Relaxed crystal structures

In2S3 (R3m), relaxed in optB86b-vdW:
{"group": "R3m", "cell": {"a": 3.897, "c": 27.441}, "sites": [["S", "3a", 0, 0, 0], ["In", "3a", 0, 0, 0.7075], ["S", "3a", 0, 0, 0.796], ["In", "3a", 0, 0, 0.5199], ["S", "3a", 0, 0, 0.2322]]}

InGaS3 (R3m), relaxed in optB86b-vdW:
{"group": "R3m", "cell": {"a": 3.771, "c": 26.965}, "sites": [["S", "3a", 0, 0, 0], ["Ga", "3a", 0, 0, 0.7022], ["S", "3a", 0, 0, 0.7851], ["In", "3a", 0, 0, 0.5117], ["S", "3a", 0, 0, 0.2268]]}

In2S3 (P-3m1), relaxed in optB86b-vdW:
{"group": "P-3m1", "cell": {"a": 3.895, "c": 18.607}, "sites": [["S", "2d", "1/3", "2/3", 0.0803], ["In", "2d", "1/3", "2/3", 0.8577], ["S", "2d", "1/3", "2/3", 0.7285], ["In", "2c", 0, 0, 0.3584], ["S", "2d", "1/3", "2/3", 0.4238]]}

In2S3 (R3m), relaxed in rev-vdW-DF2:
{"group": "R3m", "cell": {"a": 3.903, "c": 27.755}, "sites": [["S", "3a", 0, 0, 0], ["In", "3a", 0, 0, 0.3735], ["S", "3a", 0, 0, 0.461], ["In", "3a", 0, 0, 0.8511], ["S", "3a", 0, 0, 0.2294]]}

InSBr (R3m), relaxed in optB86b-vdW:
{"group": "R3m", "cell": {"a": 3.852, "c": 18.545}, "sites": [["In", "3a", 0, 0, 0], ["S", "3a", 0, 0, 0.2675], ["Br", "3a", 0, 0, 0.7664]]}

InSCl (R3m), relaxed in rev-vdW-DF2:
{"group": "R3m", "cell": {"a": 3.812, "c": 17.796}, "sites": [["In", "3a", 0, 0, 0], ["S", "3a", 0, 0, 0.2642], ["Cl", "3a", 0, 0, 0.7616]]}

InSCl (R-3m), relaxed in rev-vdW-DF2:
{"group": "R-3m", "cell": {"a": 3.813, "c": 35.446}, "sites": [["In", "6c", 0, 0, 0.7439], ["S", "6c", 0, 0, 0.3759], ["Cl", "6c", 0, 0, 0.1248]]}

BiInS3 (R3m), relaxed in optB86b-vdW:
{"group": "R3m", "cell": {"a": 4.032, "c": 27.904}, "sites": [["S", "3a", 0, 0, 0], ["In", "3a", 0, 0, 0.7036], ["S", "3a", 0, 0, 0.7905], ["Bi", "3a", 0, 0, 0.5191], ["S", "3a", 0, 0, 0.2386]]}

BiInS3 (R3m), relaxed in rev-vdW-DF2:
{"group": "R3m", "cell": {"a": 4.041, "c": 27.895}, "sites": [["S", "3a", 0, 0, 0], ["In", "3a", 0, 0, 0.7035], ["S", "3a", 0, 0, 0.7906], ["Bi", "3a", 0, 0, 0.5192], ["S", "3a", 0, 0, 0.2386]]}

In2Se2S (R3m), relaxed in optB86b-vdW:
{"group": "R3m", "cell": {"a": 4.007, "c": 28.39}, "sites": [["S", "3a", 0, 0, 0], ["In", "3a", 0, 0, 0.7042], ["Se", "3a", 0, 0, 0.7944], ["In", "3a", 0, 0, 0.5194], ["Se", "3a", 0, 0, 0.2347]]}

In2Se2S (R3m), relaxed in rev-vdW-DF2:
{"group": "R3m", "cell": {"a": 4.014, "c": 28.386}, "sites": [["S", "3a", 0, 0, 0], ["In", "3a", 0, 0, 0.7042], ["Se", "3a", 0, 0, 0.7945], ["In", "3a", 0, 0, 0.5195], ["Se", "3a", 0, 0, 0.2348]]}

InGaS3 (P-3m1), relaxed in optB86b-vdW:
{"group": "P-3m1", "cell": {"a": 3.773, "c": 18.295}, "sites": [["S", "2d", "1/3", "2/3", 0.0846], ["Ga", "2d", "1/3", "2/3", 0.8614], ["S", "2d", "1/3", "2/3", 0.7405], ["In", "2c", 0, 0, 0.3501], ["S", "2d", "1/3", "2/3", 0.4198]]}

MgInS2Br (R-3m), relaxed in optB86b-vdW:
{"group": "R-3m", "cell": {"a": 3.796, "c": 54.744}, "sites": [["S", "6c", 0, 0, 0.36], ["In", "6c", 0, 0, 0.0494], ["S", "6c", 0, 0, 0.7492], ["Mg", "6c", 0, 0, 0.4427], ["Br", "6c", 0, 0, 0.1372]]}
